Relaxed crystal structures

Ti10CoAs5 (I422), relaxed in r2SCAN:
{"group": "I422", "cell": {"a": 9.885, "c": 5.032}, "sites": [["Ti", "4c", 0, 0.5, 0], ["Ti", "16k", 0.0777, 0.2165, 0.7534], ["Co", "2a", 0, 0, 0], ["As", "2b", 0, 0, 0.5], ["As", "8j", 0.3387, 0.8387, 0.25]]}

Ti5Sb (C2/m), relaxed in r2SCAN:
{"group": "C2/m", "cell": {"a": 9.919, "b": 4.624, "c": 5.73, "beta": 125.07}, "sites": [["Sb", "2a", 0, 0, 0], ["Ti", "2c", 0, 0, 0.5], ["Ti", "4i", 0.336, 0, 0.1478], ["Ti", "4i", 0.6718, 0, 0.364]]}

Ti6AuGa5 (Immm), relaxed in r2SCAN:
{"group": "Immm", "cell": {"a": 3.949, "b": 8.028, "c": 11.908}, "sites": [["Ti", "4g", 0, 0.2615, 0], ["Ti", "8l", 0, 0.243, 0.3319], ["Au", "2b", 0, 0.5, 0.5], ["Ga", "2c", 0.5, 0.5, 0], ["Ga", "4i", 0, 0, 0.1609], ["Ga", "4j", 0.5, 0, 0.3287]]}

Ti5Sb (P-62m), relaxed in r2SCAN:
{"group": "P-62m", "cell": {"a": 5.071, "c": 4.774}, "sites": [["Sb", "1a", 0, 0, 0], ["Ti", "2c", "1/3", "2/3", 0], ["Ti", "3g", 0.3193, 0, 0.5]]}
